Relaxed point defects in Sr2BN2F (Pnma)

Each is one defect in a periodic cell, named by the atoms that it adds and removes. Nearby atoms may have rearranged, and its site needn't be the most stable one. Unless it was free, the lattice is the bulk crystal's, which may come from another functional.

Sr in place of one F atom (B12F11N24Sr25, charge -1), relaxed in r2SCAN:
72
Lattice="-9.8625 0 0 0 0 -10.1991 0 -11.7235 0" pbc="T T T"
Sr -6.692 -4.872 -10.058
Sr -6.489 -8.508 -10.02
N -1.593 -8.778 -9.588
N -1.464 -4.937 -9.566
N -1.576 -1.048 -9.59
F -5.234 -6.624 -9.252
F -5.325 -2.957 -9.33
Sr -7.29 -10.913 -8.603
Sr -9.606 -6.938 -8.474
B -2.255 -4.896 -8.467
Sr -9.669 -2.993 -8.529
B -2.278 -8.703 -8.428
B -2.266 -1.026 -8.427
Sr -0.38 -10.693 -8.152
N -8.058 -4.932 -7.921
N -8.435 -1.047 -7.496
N -8.329 -8.951 -7.447
N -3.096 -4.828 -7.445
N -2.866 -8.713 -7.246
N -2.858 -0.904 -7.25
B -6.97 -8.849 -6.979
B -7.181 -4.853 -6.92
Sr -4.609 -2.832 -6.85
Sr -4.668 -6.896 -6.791
Sr -4.508 -10.602 -6.732
B -7.339 -1.082 -6.737
F -0.484 -6.758 -6.074
F -0.477 -3.009 -6.067
N -6.326 -0.96 -5.873
F -0.548 -10.727 -5.777
N -6.373 -4.793 -5.846
N -6.378 -8.7 -5.687
Sr -1.771 -4.885 -5.271
Sr -1.668 -8.697 -5.055
Sr -1.646 -1.024 -5.093
Sr -8.091 -6.905 -5.018
Sr -8.093 -10.625 -4.928
Sr -8.161 -2.973 -4.885
N -3.559 -6.744 -4.381
N -3.535 -2.931 -4.423
N -3.511 -10.691 -4.335
F -9.371 -4.918 -4.081
F -9.279 -0.987 -3.99
F -9.322 -8.735 -3.937
Sr -5.145 -0.932 -3.667
Sr -5.243 -8.761 -3.493
Sr -5.24 -4.856 -3.526
B -2.688 -2.964 -3.379
B -2.638 -10.732 -3.316
B -2.713 -6.801 -3.34
N -6.695 -10.837 -2.729
N -6.784 -6.747 -2.739
N -6.738 -2.862 -2.721
N -1.717 -2.979 -2.469
N -1.68 -10.779 -2.397
N -1.746 -6.914 -2.434
B -7.702 -3.022 -1.819
B -7.546 -10.724 -1.713
B -7.655 -6.82 -1.744
Sr -0.236 -4.962 -1.699
Sr -0.201 -8.846 -1.571
Sr -0.222 -0.968 -1.604
F -4.238 -1.111 -1.379
F -4.454 -4.87 -1.153
F -4.433 -8.686 -1.117
N -8.491 -3.043 -0.731
N -8.367 -10.746 -0.636
N -8.429 -6.86 -0.633
Sr -6.407 -1.218 -0.455
Sr -3.254 -10.761 -0.363
Sr -3.122 -6.802 -0.317
Sr -3.098 -2.998 -0.321

Sr in place of one F atom (B12F11N24Sr25, charge -3), relaxed in r2SCAN:
72
Lattice="-9.8625 0 0 0 0 -10.1991 0 -11.7235 0" pbc="T T T"
Sr -6.527 -8.598 -10.002
Sr -6.698 -4.854 -10.046
N -1.712 -8.658 -9.571
N -1.449 -4.92 -9.565
F -5.009 -3.187 -9.469
N -1.48 -0.998 -9.546
F -5.282 -6.656 -9.269
Sr -7.534 -11.001 -8.61
Sr -9.662 -6.882 -8.485
B -2.246 -4.892 -8.468
B -2.396 -8.627 -8.408
Sr -9.362 -2.772 -8.439
B -2.218 -0.997 -8.413
N -7.033 -1.766 -8.15
Sr -0.602 -10.478 -7.89
N -8.069 -5.036 -7.926
N -3.114 -4.884 -7.462
N -8.455 -8.92 -7.37
N -2.928 -0.846 -7.303
N -2.886 -8.775 -7.187
B -7.06 -8.873 -6.989
Sr -4.806 -2.767 -6.974
B -7.211 -4.895 -6.918
B -7.201 -1.216 -6.876
Sr -4.713 -6.887 -6.788
Sr -4.644 -10.632 -6.701
F -0.557 -6.754 -6.061
F -0.468 -3.057 -6.095
N -6.408 -4.81 -5.845
N -6.405 -0.938 -5.751
N -6.417 -8.682 -5.718
F -0.674 -10.644 -5.551
Sr -1.822 -4.854 -5.306
Sr -1.651 -1.054 -5.155
Sr -8.146 -6.938 -5.051
Sr -8.128 -10.743 -4.957
Sr -1.74 -8.639 -4.949
Sr -8.155 -2.888 -4.864
N -3.612 -6.721 -4.371
N -3.544 -2.942 -4.427
N -3.551 -10.685 -4.308
F -9.389 -4.913 -4.1
F -9.36 -8.709 -3.89
F -9.344 -0.989 -3.902
Sr -5.275 -4.827 -3.559
Sr -5.186 -0.944 -3.621
Sr -5.316 -8.764 -3.505
B -2.673 -2.956 -3.404
B -2.68 -10.722 -3.291
B -2.762 -6.745 -3.334
N -6.813 -6.731 -2.751
N -6.687 -10.808 -2.746
N -6.721 -2.869 -2.702
N -1.773 -6.864 -2.452
N -1.666 -2.953 -2.531
N -1.733 -10.716 -2.356
B -7.697 -2.983 -1.81
B -7.532 -10.726 -1.726
B -7.666 -6.82 -1.741
Sr -0.206 -4.935 -1.703
Sr -0.19 -0.901 -1.568
Sr -0.229 -8.813 -1.535
F -4.148 -1.103 -1.318
F -4.417 -4.861 -1.242
F -4.457 -8.655 -1.134
N -8.524 -3.028 -0.755
N -8.413 -10.677 -0.697
N -8.445 -6.856 -0.635
Sr -2.916 -2.99 -0.352
Sr -3.263 -10.73 -0.318
Sr -3.169 -6.735 -0.338
Sr -6.28 -1.351 -0.238

Sr in place of one F atom (B12F11N24Sr25, charge +2, atomic moments summing to 0.2 μB), loosely relaxed in r2SCAN:
72
Lattice="-9.8625 0 0 0 0 -10.1991 0 -11.7235 0" pbc="T T T"
Sr -6.673 -4.886 -9.981
N -1.51 -8.804 -9.56
N -1.489 -4.889 -9.561
N -1.51 -0.974 -9.559
F -5.323 -6.817 -9.211
F -5.324 -2.954 -9.21
Sr -9.648 -6.783 -8.562
Sr -9.648 -2.993 -8.56
Sr -0.072 -10.751 -8.54
B -2.275 -4.886 -8.463
Sr -6.813 -10.749 -8.36
B -2.257 -8.777 -8.434
B -2.258 -0.996 -8.434
N -8.031 -8.693 -7.974
N -8.034 -1.084 -7.973
N -8.053 -4.887 -7.873
N -3.113 -4.88 -7.435
N -3.005 -8.775 -7.337
N -3.006 -0.988 -7.338
B -7.234 -8.665 -6.899
B -7.176 -4.883 -6.874
B -7.235 -1.107 -6.899
Sr -4.631 -6.823 -6.779
Sr -4.635 -2.942 -6.782
Sr -4.285 -10.743 -6.522
F -0.386 -10.747 -6.081
F -0.397 -6.818 -6.119
F -0.398 -2.947 -6.12
N -6.397 -8.861 -5.869
N -6.398 -0.905 -5.869
N -6.375 -4.881 -5.786
Sr -1.734 -4.883 -5.312
Sr -1.627 -8.728 -5.199
Sr -1.628 -1.039 -5.198
Sr -8.103 -6.786 -4.881
Sr -8.105 -2.984 -4.88
Sr -8.105 -10.745 -4.772
N -3.523 -6.831 -4.444
N -3.521 -2.93 -4.443
N -3.421 -10.745 -4.3
F -9.393 -4.883 -4.06
F -9.3 -8.756 -4.023
F -9.298 -1.016 -4.024
Sr -5.154 -8.778 -3.524
Sr -5.161 -4.885 -3.47
Sr -5.154 -0.988 -3.523
B -2.7 -6.851 -3.379
B -2.698 -2.918 -3.377
B -2.536 -10.748 -3.286
N -6.726 -10.747 -2.66
N -6.709 -6.873 -2.72
N -6.709 -2.893 -2.72
N -1.783 -6.905 -2.419
N -1.783 -2.873 -2.416
N -1.601 -10.753 -2.35
B -7.683 -6.71 -1.832
B -7.683 -3.062 -1.832
Sr -0.339 -4.888 -1.688
B -7.496 -10.749 -1.579
Sr -0.222 -8.755 -1.63
Sr -0.224 -1.023 -1.634
F -4.413 -8.759 -1.153
F -4.413 -1.022 -1.154
F -4.474 -4.886 -1.066
N -8.489 -6.713 -0.754
N -8.488 -3.062 -0.753
N -8.173 -10.751 -0.403
Sr -3.178 -10.751 -0.347
Sr -3.15 -6.823 -0.275
Sr -3.151 -2.952 -0.271
Sr -6.633 -8.432 -0.193
Sr -6.633 -1.34 -0.19

Sr in place of one N atom (B12F12N23Sr25, charge +1, atomic moments summing to 0.7 μB), relaxed in r2SCAN:
72
Lattice="-9.8625 0 0 0 0 -10.1991 0 -11.7235 0" pbc="T T T"
Sr -6.67 -4.89 -10.076
Sr -6.749 -8.685 -9.939
Sr -6.747 -1.093 -9.937
Sr -2.936 -10.751 -9.786
N -1.408 -4.888 -9.597
F -5.348 -10.75 -9.48
N -1.434 -8.646 -9.392
N -1.434 -1.133 -9.392
F -5.358 -6.798 -9.209
F -5.358 -2.983 -9.209
Sr -9.593 -6.797 -8.58
Sr -9.592 -2.981 -8.579
B -2.225 -4.889 -8.527
Sr -9.564 -10.75 -8.402
B -2.247 -8.668 -8.319
B -2.248 -1.112 -8.32
N -8.04 -4.889 -7.888
N -8.095 -8.776 -7.832
N -8.095 -1.001 -7.831
N -3.129 -4.89 -7.554
N -3.177 -8.891 -7.393
N -3.178 -0.891 -7.393
B -7.149 -4.891 -6.904
B -7.218 -8.785 -6.84
Sr -4.669 -6.815 -6.838
Sr -4.67 -2.966 -6.837
B -7.219 -0.997 -6.838
Sr -4.724 -10.753 -6.511
F -0.516 -6.867 -6.189
F -0.515 -2.915 -6.187
F -0.395 -10.752 -6.004
N -6.4 -8.745 -5.771
N -6.335 -4.893 -5.831
N -6.401 -1.04 -5.769
Sr -1.773 -4.891 -5.41
Sr -1.73 -8.798 -5.275
Sr -1.73 -0.982 -5.275
Sr -8.207 -6.813 -4.983
Sr -8.206 -2.971 -4.981
Sr -8.07 -10.753 -4.645
N -3.46 -6.776 -4.486
N -3.461 -3.007 -4.487
N -3.391 -10.753 -4.253
F -9.486 -4.892 -4.172
F -9.436 -8.802 -4.027
F -9.435 -0.981 -4.027
Sr -5.231 -8.381 -3.633
Sr -5.23 -1.402 -3.631
Sr -5.204 -4.891 -3.518
B -2.654 -6.8 -3.399
B -2.654 -2.981 -3.399
B -2.614 -10.752 -3.142
N -6.847 -6.698 -2.862
N -6.845 -3.086 -2.859
N -1.79 -6.853 -2.398
N -1.79 -2.924 -2.398
N -2.017 -10.751 -1.955
Sr -4.968 -10.752 -1.899
B -7.659 -6.813 -1.819
B -7.659 -2.966 -1.817
Sr -0.233 -4.889 -1.733
Sr -0.282 -8.785 -1.588
Sr -0.282 -0.992 -1.588
B -7.644 -10.754 -1.534
F -4.563 -8.587 -1.109
F -4.471 -4.889 -1.107
F -4.564 -1.193 -1.109
N -8.415 -6.845 -0.702
N -8.416 -2.931 -0.701
N -8.596 -10.748 -0.607
Sr -3.154 -6.794 -0.251
Sr -3.154 -2.984 -0.251

Sr in place of one N atom (B12F12N23Sr25, charge +3), relaxed in r2SCAN:
72
Lattice="-9.8625 0 0 0 0 -10.1991 0 -11.7235 0" pbc="T T T"
Sr -6.679 -4.892 -10.062
Sr -6.749 -8.633 -9.877
Sr -6.748 -1.147 -9.878
Sr -2.873 -10.753 -9.71
N -1.406 -4.892 -9.584
F -5.336 -10.75 -9.523
N -1.372 -8.69 -9.39
N -1.372 -1.093 -9.389
F -5.366 -6.796 -9.196
F -5.369 -2.987 -9.196
Sr -9.596 -6.781 -8.554
Sr -9.595 -3.003 -8.554
B -2.223 -4.89 -8.514
Sr -9.54 -10.753 -8.42
B -2.207 -8.664 -8.332
B -2.208 -1.117 -8.331
N -8.021 -4.892 -7.882
N -8.073 -8.807 -7.791
N -8.071 -0.977 -7.793
N -3.132 -4.887 -7.545
N -3.169 -8.871 -7.434
N -3.17 -0.906 -7.435
B -7.153 -4.89 -6.877
B -7.19 -8.825 -6.802
Sr -4.669 -6.782 -6.835
Sr -4.67 -2.996 -6.835
B -7.189 -0.955 -6.804
Sr -4.715 -10.749 -6.605
F -0.506 -6.878 -6.171
F -0.506 -2.902 -6.171
F -0.5 -10.752 -6.082
N -6.353 -4.889 -5.791
N -6.384 -8.836 -5.725
N -6.384 -0.941 -5.726
Sr -1.756 -4.89 -5.409
Sr -1.75 -8.759 -5.295
Sr -1.75 -1.019 -5.296
Sr -8.207 -6.817 -4.953
Sr -8.207 -2.964 -4.953
Sr -8.205 -10.752 -4.877
N -3.46 -6.761 -4.485
N -3.461 -3.015 -4.484
N -3.58 -10.751 -4.166
F -9.473 -4.89 -4.14
F -9.466 -8.843 -4.035
F -9.467 -0.941 -4.036
Sr -5.156 -8.365 -3.667
Sr -5.157 -1.408 -3.666
Sr -5.233 -4.89 -3.485
B -2.662 -6.789 -3.391
B -2.663 -2.99 -3.39
B -2.692 -10.752 -3.138
N -6.829 -6.795 -2.829
N -6.829 -2.982 -2.829
N -1.811 -6.863 -2.38
N -1.812 -2.922 -2.379
N -2.07 -10.754 -1.964
B -7.651 -10.755 -1.893
B -7.659 -6.854 -1.796
B -7.659 -2.927 -1.797
Sr -4.869 -10.752 -1.748
Sr -0.247 -4.891 -1.713
Sr -0.325 -8.743 -1.618
Sr -0.325 -1.039 -1.619
F -4.636 -8.576 -1.127
F -4.483 -4.889 -1.089
F -4.634 -1.204 -1.125
N -8.292 -10.751 -0.774
N -8.426 -6.888 -0.686
N -8.426 -2.895 -0.687
Sr -3.167 -6.78 -0.227
Sr -3.168 -3.001 -0.225

Sr in place of one N atom (B12F12N23Sr25, charge -1, atomic moments summing to 0.7 μB), relaxed in r2SCAN:
72
Lattice="-9.8625 0 0 0 0 -10.1991 0 -11.7235 0" pbc="T T T"
Sr -6.654 -4.889 -10.106
Sr -6.793 -8.767 -10.022
Sr -6.794 -1.01 -10.019
F -5.305 -10.751 -9.557
N -1.413 -4.889 -9.627
Sr -2.888 -10.753 -9.527
N -1.448 -8.569 -9.319
N -1.453 -1.213 -9.319
F -5.362 -6.818 -9.224
F -5.362 -2.961 -9.222
Sr -9.577 -6.798 -8.62
B -2.232 -4.889 -8.56
Sr -9.578 -2.977 -8.619
Sr -9.483 -10.749 -8.394
B -2.247 -8.608 -8.236
B -2.249 -1.174 -8.235
N -8.023 -4.886 -7.91
N -8.07 -8.717 -7.846
N -8.07 -1.058 -7.844
N -3.139 -4.891 -7.588
N -3.173 -8.908 -7.324
N -3.171 -0.874 -7.319
B -7.2 -8.77 -6.85
Sr -4.662 -6.848 -6.85
B -7.11 -4.89 -6.948
Sr -4.662 -2.935 -6.848
B -7.2 -1.013 -6.848
Sr -4.703 -10.753 -6.299
F -0.537 -6.837 -6.23
F -0.537 -2.943 -6.228
F -0.366 -10.753 -6.044
N -6.292 -4.894 -5.882
N -6.387 -8.719 -5.779
N -6.385 -1.069 -5.778
Sr -1.802 -4.891 -5.432
Sr -1.7 -8.854 -5.197
Sr -1.699 -0.928 -5.193
Sr -8.2 -6.783 -5.069
Sr -8.2 -3.001 -5.067
Sr -8.142 -10.753 -4.489
N -3.489 -6.767 -4.482
N -3.492 -3.018 -4.479
F -9.513 -4.891 -4.219
N -3.351 -10.751 -4.097
F -9.38 -8.631 -4.113
F -9.378 -1.151 -4.111
Sr -5.301 -8.378 -3.616
Sr -5.301 -1.404 -3.613
Sr -5.209 -4.893 -3.542
B -2.67 -6.801 -3.405
B -2.671 -2.981 -3.404
B -2.362 -10.75 -3.059
N -6.897 -6.642 -2.91
N -6.897 -3.144 -2.908
N -1.794 -6.86 -2.414
N -1.793 -2.914 -2.414
Sr -4.709 -10.752 -1.894
B -7.689 -6.793 -1.855
B -7.688 -2.986 -1.854
Sr -0.235 -4.889 -1.77
B -7.873 -10.752 -1.694
N -2.239 -10.751 -1.68
Sr -0.295 -8.909 -1.63
Sr -0.295 -0.869 -1.627
F -4.67 -8.479 -1.186
F -4.671 -1.301 -1.185
F -4.457 -4.89 -1.121
N -8.422 -6.831 -0.726
N -8.421 -2.943 -0.724
N -8.442 -10.75 -0.439
Sr -3.142 -6.829 -0.274
Sr -3.143 -2.951 -0.274

Sr in place of one N atom (B12F12N23Sr25, charge -3, atomic moments summing to 0.7 μB), loosely relaxed in r2SCAN:
72
Lattice="-9.8625 0 0 0 0 -10.1991 0 -11.7235 0" pbc="T T T"
Sr -6.673 -4.888 -10.163
Sr -6.774 -8.787 -9.949
Sr -6.773 -0.985 -9.939
F -5.186 -10.747 -9.656
N -1.464 -4.889 -9.665
Sr -2.791 -10.754 -9.505
N -1.476 -8.519 -9.326
N -1.487 -1.268 -9.331
F -5.33 -6.768 -9.241
F -5.331 -3.008 -9.242
Sr -9.607 -6.777 -8.656
Sr -9.607 -2.995 -8.652
B -2.256 -4.888 -8.576
Sr -9.268 -10.743 -8.26
B -2.253 -8.577 -8.23
B -2.263 -1.211 -8.234
N -8.04 -4.885 -7.954
N -8.103 -8.491 -7.73
N -8.117 -1.271 -7.716
N -3.132 -4.895 -7.576
N -3.167 -8.9 -7.312
N -3.167 -0.881 -7.308
B -7.113 -4.888 -7.009
Sr -4.68 -6.874 -6.854
Sr -4.676 -2.911 -6.851
B -7.166 -8.819 -6.834
B -7.167 -0.965 -6.826
Sr -4.754 -10.755 -6.291
F -0.603 -6.82 -6.242
F -0.599 -2.968 -6.236
F -0.391 -10.752 -6.007
N -6.286 -4.893 -5.951
N -6.363 -8.704 -5.743
N -6.355 -1.092 -5.742
Sr -1.833 -4.895 -5.415
Sr -1.726 -8.864 -5.172
Sr -8.218 -6.817 -5.189
Sr -8.212 -2.967 -5.177
Sr -1.718 -0.922 -5.173
N -3.528 -6.773 -4.459
N -3.528 -3.022 -4.461
Sr -8.123 -10.753 -4.415
F -9.511 -4.891 -4.291
N -3.324 -10.759 -4.082
F -9.397 -8.617 -4.138
F -9.392 -1.165 -4.136
Sr -5.397 -8.365 -3.562
Sr -5.257 -4.894 -3.597
Sr -5.379 -1.41 -3.557
B -2.682 -6.8 -3.405
B -2.681 -2.986 -3.406
B -2.338 -10.759 -3.037
N -6.973 -6.578 -2.965
N -6.955 -3.203 -2.947
N -1.767 -6.847 -2.446
N -1.768 -2.922 -2.448
Sr -4.722 -10.744 -1.897
B -7.704 -6.833 -1.882
B -7.697 -2.944 -1.873
Sr -0.184 -4.888 -1.828
N -2.223 -10.747 -1.659
B -7.805 -10.754 -1.626
Sr -0.21 -8.928 -1.594
Sr -0.213 -0.852 -1.588
F -4.667 -8.449 -1.174
F -4.465 -4.895 -1.181
F -4.659 -1.314 -1.17
N -8.415 -6.828 -0.73
N -8.414 -2.942 -0.726
N -8.4 -10.748 -0.35
Sr -3.123 -6.828 -0.31
Sr -3.129 -2.957 -0.315

Sr in place of one N atom (B12F12N23Sr25, charge +2, atomic moments summing to 0.3 μB), loosely relaxed in r2SCAN:
72
Lattice="-9.8625 0 0 0 0 -10.1991 0 -11.7235 0" pbc="T T T"
Sr -6.678 -4.865 -10.063
Sr -6.695 -8.622 -9.89
Sr -6.769 -1.099 -9.932
Sr -2.91 -10.716 -9.705
N -1.415 -4.861 -9.589
F -5.347 -10.765 -9.532
N -1.397 -8.631 -9.378
N -1.408 -1.092 -9.393
F -5.346 -6.755 -9.191
F -5.377 -2.953 -9.204
Sr -9.588 -6.769 -8.558
Sr -9.602 -2.979 -8.57
B -2.227 -4.887 -8.515
Sr -9.549 -10.736 -8.418
B -2.225 -8.643 -8.316
B -2.233 -1.111 -8.328
N -8.028 -4.863 -7.883
N -8.073 -8.778 -7.831
N -8.092 -0.973 -7.849
N -3.127 -4.929 -7.54
N -3.18 -8.9 -7.423
N -3.177 -0.92 -7.41
B -7.152 -4.898 -6.886
B -7.21 -0.995 -6.86
B -7.214 -8.815 -6.824
Sr -4.678 -6.824 -6.812
Sr -4.665 -3.007 -6.848
Sr -4.71 -10.776 -6.527
F -0.512 -6.9 -6.174
F -0.508 -2.943 -6.184
F -0.415 -10.766 -6.056
N -6.35 -4.922 -5.804
N -6.39 -1.044 -5.795
N -6.415 -8.82 -5.74
Sr -1.769 -4.926 -5.398
Sr -1.748 -8.811 -5.283
Sr -1.719 -1.022 -5.3
Sr -8.218 -6.823 -4.958
Sr -8.204 -2.98 -4.98
Sr -8.116 -10.77 -4.755
N -3.504 -6.834 -4.464
N -3.437 -3.053 -4.503
N -3.389 -10.802 -4.235
F -9.481 -4.894 -4.151
F -9.457 -8.84 -4.022
F -9.431 -0.967 -4.018
Sr -5.172 -1.432 -3.699
Sr -5.274 -8.42 -3.612
Sr -5.224 -4.905 -3.496
B -2.685 -6.824 -3.386
B -2.65 -2.997 -3.403
B -2.59 -10.772 -3.139
N -6.844 -3.011 -2.855
N -6.855 -6.733 -2.833
N -1.806 -6.832 -2.396
N -1.81 -2.9 -2.385
N -2.052 -10.729 -1.921
Sr -4.837 -10.781 -1.839
B -7.672 -6.816 -1.791
B -7.668 -2.94 -1.818
B -7.625 -10.474 -1.66
Sr -0.25 -4.87 -1.721
Sr -0.329 -8.733 -1.597
Sr -0.322 -0.997 -1.601
F -4.663 -1.242 -1.162
F -4.567 -8.583 -1.11
F -4.485 -4.869 -1.095
N -8.453 -10.808 -0.714
N -8.428 -6.848 -0.676
N -8.428 -2.904 -0.704
Sr -3.161 -6.763 -0.238
Sr -3.171 -2.971 -0.242

Sr in place of one N atom (B12F12N23Sr25, charge -2, atomic moments summing to 0.3 μB), loosely relaxed in r2SCAN:
72
Lattice="-9.8625 0 0 0 0 -10.1991 0 -11.7235 0" pbc="T T T"
Sr -6.657 -4.889 -10.146
Sr -6.804 -8.781 -10.035
Sr -6.806 -0.995 -10.027
Sr -2.892 -10.753 -9.551
N -1.414 -4.889 -9.628
F -5.302 -10.751 -9.541
N -1.452 -8.57 -9.313
N -1.462 -1.214 -9.313
F -5.351 -6.8 -9.229
F -5.353 -2.978 -9.227
Sr -9.571 -6.807 -8.633
B -2.23 -4.888 -8.558
Sr -9.573 -2.966 -8.63
Sr -9.476 -10.746 -8.406
B -2.25 -8.615 -8.23
B -2.259 -1.169 -8.23
N -8.024 -4.883 -7.923
N -8.074 -8.701 -7.83
N -8.077 -1.067 -7.822
N -3.135 -4.892 -7.584
N -3.183 -8.912 -7.322
N -3.183 -0.87 -7.314
B -7.105 -4.889 -6.966
Sr -4.664 -6.858 -6.85
B -7.198 -8.759 -6.842
Sr -4.665 -2.927 -6.847
B -7.199 -1.023 -6.835
Sr -4.714 -10.754 -6.279
F -0.546 -6.826 -6.239
F -0.545 -2.952 -6.234
F -0.378 -10.755 -6.039
N -6.284 -4.895 -5.903
N -6.382 -8.699 -5.773
N -6.378 -1.091 -5.77
Sr -1.809 -4.892 -5.429
Sr -1.711 -8.862 -5.189
Sr -1.71 -0.92 -5.184
Sr -8.203 -6.779 -5.082
Sr -8.201 -3.004 -5.073
N -3.49 -6.773 -4.476
N -3.494 -3.015 -4.475
Sr -8.135 -10.753 -4.43
F -9.522 -4.89 -4.233
N -3.354 -10.75 -4.104
F -9.395 -8.617 -4.142
F -9.395 -1.164 -4.139
Sr -5.35 -8.373 -3.578
Sr -5.196 -4.894 -3.558
Sr -5.346 -1.409 -3.57
B -2.666 -6.801 -3.403
B -2.668 -2.982 -3.402
B -2.38 -10.751 -3.054
N -6.911 -6.586 -2.926
N -6.905 -3.202 -2.914
N -1.782 -6.854 -2.416
N -1.784 -2.917 -2.418
Sr -4.782 -10.75 -1.912
B -7.689 -6.815 -1.871
B -7.687 -2.965 -1.864
Sr -0.214 -4.889 -1.777
B -7.81 -10.754 -1.675
N -2.255 -10.754 -1.682
Sr -0.235 -8.931 -1.624
Sr -0.237 -0.849 -1.618
F -4.641 -8.483 -1.161
F -4.641 -1.293 -1.162
F -4.441 -4.892 -1.134
N -8.419 -6.822 -0.733
N -8.42 -2.951 -0.728
N -8.445 -10.748 -0.42
Sr -3.124 -6.836 -0.278
Sr -3.128 -2.947 -0.28

B in place of one F atom (B13F11N24Sr24, charge +4), relaxed in r2SCAN:
72
Lattice="-9.8625 0 0 0 0 -10.1991 0 -11.7235 0" pbc="T T T"
Sr -6.663 -4.881 -10.025
N -1.447 -8.757 -9.515
N -1.415 -4.878 -9.532
N -1.449 -0.993 -9.514
F -5.325 -6.763 -9.169
F -5.324 -3.008 -9.169
B -7.584 -10.743 -8.861
Sr -9.648 -6.744 -8.622
Sr -9.655 -3.016 -8.613
B -2.302 -8.766 -8.464
B -2.303 -1 -8.461
Sr -0.295 -10.739 -8.351
B -2.228 -4.885 -8.447
N -7.56 -9.457 -8.188
N -7.557 -0.305 -8.186
N -8.054 -4.877 -7.887
N -3.146 -8.87 -7.445
N -3.087 -4.895 -7.44
N -3.147 -0.92 -7.441
B -7.054 -9.133 -6.962
B -7.054 -0.641 -6.962
B -7.174 -4.887 -6.885
Sr -4.642 -6.8 -6.768
Sr -4.641 -2.986 -6.763
Sr -4.549 -10.753 -6.59
F -0.366 -6.932 -6.213
F -0.371 -2.849 -6.204
F -0.403 -10.75 -5.992
N -6.522 -8.845 -5.8
N -6.365 -4.894 -5.805
N -6.525 -0.94 -5.801
Sr -1.69 -4.892 -5.332
Sr -1.723 -8.736 -5.24
Sr -1.721 -1.042 -5.237
Sr -8.087 -6.811 -4.891
Sr -8.087 -2.97 -4.893
Sr -8.197 -10.75 -4.624
N -3.51 -6.865 -4.45
N -3.508 -2.925 -4.447
N -3.479 -10.756 -4.321
F -9.384 -4.89 -4.103
F -9.382 -8.72 -4.036
F -9.377 -1.055 -4.034
Sr -5.15 -8.77 -3.467
Sr -5.164 -4.893 -3.473
Sr -5.15 -1.013 -3.465
B -2.7 -6.841 -3.372
B -2.697 -2.935 -3.37
B -2.574 -10.748 -3.321
N -6.697 -6.887 -2.713
N -6.7 -2.901 -2.71
N -6.823 -10.757 -2.502
N -1.613 -10.74 -2.397
N -1.808 -6.849 -2.388
N -1.804 -2.907 -2.386
B -7.657 -6.767 -1.807
B -7.661 -3.001 -1.802
Sr -0.263 -8.668 -1.679
Sr -0.291 -4.883 -1.72
Sr -0.261 -1.088 -1.677
B -7.441 -10.749 -1.351
F -4.395 -8.847 -1.053
F -4.474 -4.88 -1.061
F -4.392 -0.918 -1.05
N -8.46 -6.771 -0.722
N -8.459 -2.983 -0.713
Sr -3.055 -10.744 -0.374
Sr -3.161 -6.78 -0.249
Sr -3.158 -2.984 -0.249
N -7.944 -10.743 -0.091
Sr -6.545 -8.438 -0.09
Sr -6.543 -1.329 -0.084

B in place of one F atom (B13F11N24Sr24, charge -2), loosely relaxed in r2SCAN:
72
Lattice="-9.8625 0 0 0 0 -10.1991 0 -11.7235 0" pbc="T T T"
Sr -6.674 -4.781 -10.041
Sr -6.675 -0.874 -10.033
Sr -6.774 -8.702 -9.86
N -1.452 -4.673 -9.551
N -1.438 -8.562 -9.55
N -1.437 -0.797 -9.531
F -5.407 -6.741 -9.226
F -5.376 -2.867 -9.218
Sr -9.523 -10.508 -8.48
B -2.225 -8.712 -8.467
Sr -9.573 -6.674 -8.547
B -2.257 -4.833 -8.477
Sr -9.561 -2.701 -8.533
B -2.194 -0.944 -8.424
N -8.031 -4.62 -7.885
N -7.986 -0.688 -7.852
B -6.966 -11.019 -7.77
N -8.016 -8.336 -7.664
N -3.104 -8.938 -7.498
N -3.138 -5.051 -7.505
N -3.018 -1.153 -7.406
B -7.15 -9.284 -7.01
B -7.166 -4.881 -6.91
B -6.869 -0.696 -6.897
Sr -4.797 -7.051 -6.8
Sr -4.679 -3.02 -6.784
Sr -4.614 -10.861 -6.612
F -0.557 -6.907 -6.168
F -0.489 -10.82 -6.094
F -0.465 -3.003 -6.131
N -6.345 -9.02 -5.787
N -6.365 -5.054 -5.843
N -6.338 -1.304 -5.735
Sr -1.776 -8.872 -5.311
Sr -1.772 -4.986 -5.349
Sr -1.724 -1.072 -5.253
Sr -8.084 -7.126 -5.202
Sr -8.065 -10.883 -4.952
Sr -8.101 -3.02 -4.963
N -3.511 -6.986 -4.444
N -3.482 -3.12 -4.419
N -3.416 -10.906 -4.319
F -9.46 -8.884 -4.096
F -9.443 -4.985 -4.131
F -9.407 -1.079 -4.047
Sr -5.279 -8.921 -3.501
Sr -5.249 -5.032 -3.502
Sr -5.206 -1.122 -3.461
B -2.72 -6.869 -3.359
B -2.684 -2.985 -3.342
B -2.637 -10.77 -3.233
N -6.794 -6.974 -2.837
N -6.731 -10.942 -2.71
N -6.763 -3.099 -2.741
N -1.862 -6.706 -2.355
N -1.817 -2.78 -2.355
N -1.794 -10.597 -2.222
B -7.637 -10.698 -1.768
B -7.621 -6.806 -1.814
B -7.638 -2.899 -1.763
Sr -0.253 -8.65 -1.679
Sr -0.266 -4.777 -1.699
Sr -0.247 -0.838 -1.626
F -4.475 -4.801 -1.075
F -4.451 -0.845 -0.982
F -4.543 -8.771 -0.942
N -8.485 -10.533 -0.734
N -8.408 -6.665 -0.72
N -8.444 -2.773 -0.688
Sr -3.214 -6.736 -0.199
Sr -3.171 -2.82 -0.196
Sr -3.148 -10.637 -0.118
